Relaxed crystal structures

Ti4CrGe3 (I4/mcm), relaxed in r2SCAN:
{"group": "I4/mcm", "cell": {"a": 9.926, "c": 4.995}, "sites": [["Ti", "16k", 0.0803, 0.2208, 0], ["Cr", "4b", 0, 0.5, 0.25], ["Ge", "4a", 0, 0, 0.25], ["Ge", "8h", 0.1582, 0.6582, 0]]}
